Relaxed surfaces of In2SbAs (P-4m2)

Miller indices refer to the conventional cell with roughly a = 4.5 Å, c = 6.4 Å. A slab's termination, or an adsorbate's site, needn't be the most stable one. Unless it was free, the lattice is the bulk crystal's, which may come from another functional.

A (103) slab (14 As, 28 In and 14 Sb atoms), relaxed in r2SCAN+rVV10 with the first 20 atoms held:
56
Lattice="8.9126 0 0 0 14.7826 0 0 0 27.4598" pbc="T T F"
Sb 0 2.692 11.353
Sb 4.456 2.692 11.353
As 2.228 10.084 11.353
As 6.684 10.084 11.353
In 0 10.711 12.683
In 4.456 10.711 12.683
In 2.228 3.411 12.875
In 6.684 3.411 12.875
As 2.228 6.053 13.254
As 6.684 6.053 13.254
Sb 0 13.445 13.254
Sb 4.456 13.445 13.254
In 0 6.681 14.584
In 4.456 6.681 14.584
In 2.228 14.163 14.777
In 6.684 14.163 14.777
As 2.228 2.023 15.156
As 6.684 2.023 15.156
Sb 0 9.415 15.156
Sb 4.456 9.415 15.156
As 2.228 3.502 7.405
As 6.684 3.502 7.385
Sb 4.459 9.378 7.554
Sb 8.909 9.378 7.554
In 2.228 1.128 8.212
In 6.684 1.13 8.2
In 4.465 4.145 8.83
In 8.904 4.145 8.83
In 2.228 10.672 8.784
In 6.684 10.684 8.785
Sb -0.001 7.044 9.344
Sb 4.457 7.044 9.344
As 2.228 13.656 9.405
As 6.684 13.658 9.395
In 4.461 14.619 10.713
In 8.908 14.619 10.713
In 2.228 7.47 11.008
In 6.684 7.469 11.009
In 0.044 2.361 16.649
In 4.413 2.361 16.649
In 2.228 10.134 16.631
In 6.684 10.333 16.613
As 2.228 12.723 16.958
Sb 4.472 5.312 17.122
Sb 8.897 5.312 17.122
As 6.684 12.96 17.123
In 6.684 6.82 17.936
In 2.228 6.741 17.973
In 0.115 13.451 18.403
In 4.341 13.451 18.403
As 2.228 9.088 19.144
As 6.684 9.169 19.095
Sb 0.781 1.305 19.23
Sb 3.675 1.305 19.23
In 0.021 10.686 19.455
In 4.435 10.686 19.455
